Relaxed crystal structures

LiInP2Se6 (C2), relaxed in vdW-DF-cx:
{"group": "C2", "cell": {"a": 6.392, "b": 11.086, "c": 7.06, "beta": 106.93}, "sites": [["Li", "2a", 0, 0, 0], ["In", "2a", 0, 0.6656, 0], ["P", "4c", 0.0534, 0.3323, 0.1667], ["Se", "4c", 0.2453, 0.1655, 0.2596], ["Se", "4c", 0.2526, 0.4969, 0.2598], ["Se", "4c", 0.2506, 0.8354, 0.2578]]}

AgInP2Se6 (R3), relaxed in vdW-DF-cx:
{"group": "R3", "cell": {"a": 6.473, "c": 19.703}, "sites": [["Ag", "3a", "1/3", "2/3", 0], ["In", "3a", "2/3", "1/3", 0.02], ["P", "3a", 0, 0, 0.0698], ["P", "3a", 0, 0, -0.0457], ["Se", "9b", 0.3208, -0.0121, 0.1028], ["Se", "9b", -0.3142, 0.0284, -0.0773]]}

AgBiP2Se6 (R3), relaxed in vdW-DF-cx:
{"group": "R3", "cell": {"a": 6.633, "c": 19.602}, "sites": [["Ag", "3a", "1/3", "2/3", -0.0178], ["Bi", "3a", "2/3", "1/3", 0.0166], ["P", "3a", 0, 0, 0.0668], ["P", "3a", 0, 0, -0.0495], ["Se", "9b", 0.2915, -0.053, 0.0969], ["Se", "9b", -0.3057, 0.0226, -0.0859]]}

TlSbP2Se6 (R3), relaxed in vdW-DF-cx:
{"group": "R3", "cell": {"a": 6.885, "c": 19.813}, "sites": [["Tl", "3a", "1/3", "2/3", -0.02], ["Sb", "3a", "2/3", "1/3", 0.0315], ["P", "3a", 0, 0, 0.071], ["P", "3a", 0, 0, -0.0431], ["Se", "9b", 0.2887, -0.0334, 0.1047], ["Se", "9b", -0.2449, 0.1038, -0.0758]]}

SbAsP2Se6 (P1), relaxed in vdW-DF-cx:
{"group": "P1", "cell": {"a": 12.148, "b": 4.104, "c": 6.136, "alpha": 73.27, "beta": 59.38, "gamma": 91.88}, "sites": [["Sb", "1a", 0.325, 0.333, 0.153], ["As", "1a", 0.8938, 0.936, -0.1626], ["P", "1a", 0.1585, 0.8958, -0.1246], ["P", "1a", 0.6049, 0.2767, 0.1043], ["Se", "1a", -0.0286, 0.4707, 0.0616], ["Se", "1a", 0.3402, 0.6469, -0.3055], ["Se", "1a", 0.128, 0.8149, 0.2945], ["Se", "1a", 0.5267, 0.0541, -0.1212], ["Se", "1a", 0.6927, 0.8596, 0.2694], ["Se", "1a", 0.7931, 0.5863, -0.308]]}

SbAsP2Se6 (P1), relaxed in vdW-DF-cx:
{"group": "P1", "cell": {"a": 12.187, "b": 4.131, "c": 6.319, "alpha": 70, "beta": 58.43, "gamma": 89.04}, "sites": [["Sb", "1a", 0.554, 0.333, 0.17], ["As", "1a", 0.8723, 0.9474, -0.1369], ["P", "1a", 0.1362, 0.8714, -0.1111], ["P", "1a", 0.2958, 0.2415, 0.1137], ["Se", "1a", -0.05, 0.457, 0.0911], ["Se", "1a", 0.3151, 0.5976, -0.2834], ["Se", "1a", 0.117, 0.8078, 0.2874], ["Se", "1a", 0.4889, 0.0468, -0.1011], ["Se", "1a", 0.6701, 0.8111, 0.3032], ["Se", "1a", 0.7774, 0.6493, -0.296]]}

SbAsP2Se6 (P1), no spin, relaxed in vdW-DF-cx:
{"group": "P1", "cell": {"a": 12.167, "b": 4.105, "c": 6.381, "alpha": 111.71, "beta": 58.89, "gamma": 90.95}, "sites": [["Sb", "1a", 0.324, 0.437, 0.149], ["As", "1a", 0.6039, 0.3717, 0.1344], ["P", "1a", 0.1621, 0.7225, -0.1329], ["P", "1a", 0.8944, 0.7112, -0.1422], ["Se", "1a", -0.0243, 0.489, 0.0574], ["Se", "1a", 0.3452, 0.2854, -0.311], ["Se", "1a", 0.1279, 0.0722, 0.2845], ["Se", "1a", 0.5297, -0.1129, -0.1128], ["Se", "1a", 0.7066, 0.0643, 0.2758], ["Se", "1a", 0.8035, 0.2564, -0.2957]]}

SbAsP2Se6 (P1), no spin, relaxed in vdW-DF-cx:
{"group": "P1", "cell": {"a": 11.561, "b": 4.031, "c": 5.78, "alpha": 86.25, "beta": 67.35, "gamma": 91.73}, "sites": [["Sb", "1a", 0.319, 0.347, 0.2255], ["As", "1a", 0.738, 0.7712, 0.3384], ["P", "1a", 0.0762, 0.7898, 0.0861], ["P", "1a", 0.66, 0.2908, -0.0915], ["Se", "1a", -0.0912, 0.3974, 0.3242], ["Se", "1a", 0.2411, 0.4719, -0.1451], ["Se", "1a", 0.1273, 0.8557, 0.4317], ["Se", "1a", 0.4884, -0.0535, -0.0923], ["Se", "1a", 0.577, 0.3379, 0.338], ["Se", "1a", 0.8182, -0.0634, -0.1138]]}

SbAsP2Se6 (P1), no spin, relaxed in vdW-DF-cx:
{"group": "P1", "cell": {"a": 12.187, "b": 4.141, "c": 6.139, "alpha": 72.43, "beta": 59.73, "gamma": 91.97}, "sites": [["As", "1a", 0.325, 0.333, 0.153], ["Sb", "1a", 0.903, 1.0396, -0.1498], ["P", "1a", 0.1627, 0.9078, -0.0893], ["P", "1a", 0.5956, 0.3346, 0.1407], ["Se", "1a", -0.0291, 0.4951, 0.1186], ["Se", "1a", 0.341, 0.6586, -0.2693], ["Se", "1a", 0.1399, 0.8513, 0.3193], ["Se", "1a", 0.5146, 0.093, -0.0701], ["Se", "1a", 0.6816, 0.9213, 0.3134], ["Se", "1a", 0.7841, 0.6387, -0.2789]]}

BiAsP2Se6 (P1), relaxed in vdW-DF-cx:
{"group": "P1", "cell": {"a": 12.203, "b": 4.13, "c": 6.004, "alpha": 74.65, "beta": 60.04, "gamma": 92.65}, "sites": [["Bi", "1a", 0.323, 0.345, 0.17], ["As", "1a", 0.8867, 0.9004, -0.1671], ["P", "1a", 0.1508, 0.8677, -0.1262], ["P", "1a", 0.6019, 0.2422, 0.1014], ["Se", "1a", -0.033, 0.448, 0.0526], ["Se", "1a", 0.3312, 0.6299, -0.315], ["Se", "1a", 0.1235, 0.7946, 0.2975], ["Se", "1a", 0.5216, 0.0272, -0.1314], ["Se", "1a", 0.6892, 0.8378, 0.2695], ["Se", "1a", 0.7866, 0.5377, -0.3125]]}

SbAsP2Se6 (Cm), no spin, relaxed in vdW-DF-cx:
{"group": "Cm", "cell": {"a": 13.202, "b": 3.737, "c": 9.542, "beta": 97.07}, "sites": [["Sb", "2a", 0.205, 0, 0.15], ["As", "2a", 0.3132, 0.5, -0.128], ["P", "2a", 0.1222, 0.5, 0.4653], ["P", "2a", 0.3883, 0, -0.4199], ["Se", "2a", 0.0338, 0, 0.3313], ["Se", "2a", 0.4738, 0.5, -0.2799], ["Se", "2a", 0.281, 0.5, 0.3811], ["Se", "2a", 0.2349, 0, -0.3218], ["Se", "2a", 0.3912, 0, 0.0499], ["Se", "2a", 0.1289, 0.5, -0.0455]]}

SbAsP2Se6 (Cm), relaxed in vdW-DF-cx:
{"group": "Cm", "cell": {"a": 13.525, "b": 3.72, "c": 9.148, "beta": 94.73}, "sites": [["Sb", "2a", 0, 0, 0], ["As", "2a", 0.2246, 0, 0.8834], ["P", "2a", 0.4012, 0, 0.3048], ["P", "2a", 0.812, 0, 0.5796], ["Se", "2a", 0.2407, 0, 0.4179], ["Se", "2a", 0.3843, 0, 0.7714], ["Se", "2a", 0.5766, 0, 0.1888], ["Se", "2a", 0.6416, 0, 0.7287], ["Se", "2a", 0.8262, 0, 0.1191], ["Se", "2a", 0.9704, 0, 0.4752]]}

SbAsP2Se6 (P1), relaxed in r2SCAN+rVV10:
{"group": "P1", "cell": {"a": 12.037, "b": 4.369, "c": 6.28, "alpha": 72.49, "beta": 60.79, "gamma": 91.62}, "sites": [["Sb", "1a", 0.325, 0.32, 0.146], ["As", "1a", 0.8905, 0.9194, -0.141], ["P", "1a", 0.1559, 0.8922, -0.1054], ["P", "1a", 0.6112, 0.2846, 0.0974], ["Se", "1a", -0.028, 0.5011, 0.0727], ["Se", "1a", 0.3328, 0.6622, -0.2826], ["Se", "1a", 0.1326, 0.8456, 0.2888], ["Se", "1a", 0.5275, 0.0847, -0.1102], ["Se", "1a", 0.6976, 0.8907, 0.2605], ["Se", "1a", 0.7905, 0.6097, -0.2872]]}
